Relaxed structures from a DFT study of these cases:
- a (111) superlattice of perovskite SrTiO3 and SrHfO3; 2 and 2 cation planes in turn, stress-free
- perovskite SrHfO3; stress-free

They can include metastable forms, forms that only their symmetry keeps from distorting, and reference structures, such as a clean host or a free molecule. Many lattices were held, and may come from another functional. Learned potentials proposed many of the starting structures, and made any amorphous part.

A crystal, started in the perovskite structure (HfSr2TiO6), loosely relaxed in PBEsol with the lattice free:
{"group": "P2_1", "cell": {"a": 9.741, "b": 5.637, "c": 9.771, "beta": 109.31}, "sites": [["Hf", "2a", 0.1256, 0.001, 0.1272], ["Hf", "2a", 0.3728, 0.003, 0.8703], ["O", "2a", 0.0019, 0.2606, 0.48], ["O", "2a", 0.002, 0.9447, 0.2619], ["O", "2a", 0.0342, 0.7223, 0.9945], ["O", "2a", 0.2297, 0.2796, 0.2592], ["O", "2a", 0.2409, 0.0717, 0.9903], ["O", "2a", 0.2422, 0.7206, 0.7665], ["O", "2a", 0.2493, 0.2361, 0.7146], ["O", "2a", 0.2504, 0.5463, 0.4989], ["O", "2a", 0.2811, 0.7654, 0.2528], ["O", "2a", 0.4789, 0.231, 0.5022], ["O", "2a", 0.494, 0.7821, 0.0329], ["O", "2a", 0.4945, 0.4435, 0.2541], ["Sr", "2a", 0.0028, 0.9974, 0.743], ["Sr", "2a", 0.2444, 0.0001, 0.4923], ["Sr", "2a", 0.2624, 0.5082, 0.0107], ["Sr", "2a", 0.486, 0.4956, 0.7272], ["Ti", "2a", 0.1228, 0.4986, 0.6219], ["Ti", "2a", 0.3751, 0.4996, 0.3772]]}

A crystal, started in the perovskite structure (4 Hf, 24 O, 8 Sr and 4 Ti atoms), loosely relaxed in PBEsol with the lattice free:
40
Lattice="3.9614 -3.9984 0.0156 3.9947 4.0007 7.9712 -3.9549 -4.023 7.9625" pbc="T T T"
O 0.087 -1.784 1.737
Ti 1.998 -1.977 2.007
O 3.984 -2.162 2.225
Sr 3.893 -0.073 3.896
O 1.788 -1.997 3.964
Sr 0.022 0.006 3.993
Sr 0.087 -3.91 4.053
O -1.647 -1.936 4.066
O 0.09 -5.795 5.727
O 3.906 -1.822 5.702
O 1.773 -0.085 5.929
Ti 2.001 -5.988 5.996
O 2.157 -3.984 5.988
Ti 1.986 -2.018 5.971
Hf 1.987 1.968 5.986
O 0.026 -2.174 6.198
O 3.989 1.763 6.369
Sr 3.896 -4.083 7.885
O 2.252 -1.996 7.909
Sr 0.09 -7.921 8.042
O 1.791 -6.007 7.953
Sr 0.026 -4.005 7.982
O 5.568 -2.088 8.013
Sr 3.985 -0.044 8.033
O -1.644 -5.947 8.055
O -0.053 -1.834 9.676
O 1.776 -4.095 9.918
Ti -1.972 -2.031 9.944
O 5.801 0.078 9.946
O -1.801 -3.996 9.962
Hf 1.99 -2.043 9.975
Hf 2.03 2.005 9.999
O 2.314 -0.021 10.054
O 3.992 -2.248 10.358
O -1.706 -2.009 11.883
O 1.61 -2.1 11.987
Sr 0.027 -0.056 12.006
O 1.843 0.065 13.919
O 2.318 -4.032 14.043
Hf 2.034 -2.006 13.988

A crystal, started in the perovskite structure (HfSr2TiO6), relaxed in PBEsol with the lattice free:
{"group": "Pc", "cell": {"a": 9.772, "b": 5.634, "c": 9.736, "beta": 109.25}, "sites": [["Hf", "2a", 0.1213, 0.2506, 0.8754], ["Hf", "2a", 0.3774, 0.2502, 0.6285], ["O", "2a", 0.0182, 0.0278, 0.2403], ["O", "2a", 0.2146, 0.4689, 0.5076], ["O", "2a", 0.2439, 0.0257, 0.0329], ["O", "2a", 0.2876, 0.2623, 0.7914], ["O", "2a", 0.4796, 0.2454, 0.4711], ["O", "2a", 0.5096, 0.4684, 0.2289], ["O", "2a", 0.5326, 0.0161, 0.7519], ["O", "2a", 0.7307, 0.4868, 0.9997], ["O", "2a", 0.7468, 0.0207, 0.5201], ["O", "2a", 0.7709, 0.2552, 0.2662], ["O", "2a", 0.9624, 0.2398, 0.9724], ["O", "2a", 0.9975, 0.4872, 0.7197], ["Sr", "2a", 0.2475, 0.267, 0.2507], ["Sr", "2a", 0.5174, 0.2318, 0.0081], ["Sr", "2a", 0.7473, 0.2679, 0.7458], ["Sr", "2a", 0.9855, 0.2364, 0.4958], ["Ti", "2a", 0.6267, 0.2498, 0.3752], ["Ti", "2a", 0.8727, 0.2494, 0.1229]]}

A crystal, started in the perovskite structure (HfSr2TiO6), relaxed in r2SCAN+rVV10 with the lattice free:
{"group": "Pc", "cell": {"a": 9.785, "b": 5.637, "c": 9.751, "beta": 109.19}, "sites": [["Hf", "2a", 0.1211, 0.2505, 0.8752], ["Hf", "2a", 0.3775, 0.2502, 0.6283], ["O", "2a", 0.0156, 0.0246, 0.2397], ["O", "2a", 0.2179, 0.4731, 0.5084], ["O", "2a", 0.2428, 0.0217, 0.0299], ["O", "2a", 0.2853, 0.2591, 0.789], ["O", "2a", 0.4812, 0.247, 0.4729], ["O", "2a", 0.5103, 0.4721, 0.2317], ["O", "2a", 0.5298, 0.0125, 0.7513], ["O", "2a", 0.7325, 0.4889, 0.001], ["O", "2a", 0.7461, 0.0175, 0.5182], ["O", "2a", 0.7698, 0.2537, 0.266], ["O", "2a", 0.9641, 0.2423, 0.9741], ["O", "2a", 0.998, 0.4903, 0.7223], ["Sr", "2a", 0.2482, 0.263, 0.251], ["Sr", "2a", 0.516, 0.2361, 0.007], ["Sr", "2a", 0.7477, 0.2634, 0.7459], ["Sr", "2a", 0.9863, 0.2398, 0.4957], ["Ti", "2a", 0.6271, 0.2496, 0.3748], ["Ti", "2a", 0.8725, 0.2496, 0.1223]]}

A crystal, started in the perovskite structure (HfSr2TiO6), relaxed in LDA with the lattice free:
{"group": "Pc", "cell": {"a": 9.687, "b": 5.584, "c": 9.648, "beta": 109.23}, "sites": [["Hf", "2a", 0.1211, 0.2504, 0.8752], ["Hf", "2a", 0.3774, 0.2505, 0.6285], ["O", "2a", 0.0195, 0.0297, 0.2402], ["O", "2a", 0.2126, 0.4673, 0.5079], ["O", "2a", 0.2436, 0.027, 0.0346], ["O", "2a", 0.2894, 0.2638, 0.7933], ["O", "2a", 0.4789, 0.2451, 0.4703], ["O", "2a", 0.5094, 0.4663, 0.2277], ["O", "2a", 0.5341, 0.0179, 0.7525], ["O", "2a", 0.7299, 0.4853, 0.9996], ["O", "2a", 0.747, 0.0223, 0.5216], ["O", "2a", 0.7714, 0.2555, 0.2671], ["O", "2a", 0.9609, 0.2385, 0.9709], ["O", "2a", 0.9973, 0.486, 0.7183], ["Sr", "2a", 0.2475, 0.2689, 0.2509], ["Sr", "2a", 0.5177, 0.2298, 0.0083], ["Sr", "2a", 0.7471, 0.2702, 0.745], ["Sr", "2a", 0.9856, 0.2345, 0.4957], ["Ti", "2a", 0.6271, 0.2496, 0.375], ["Ti", "2a", 0.8724, 0.2494, 0.1223]]}
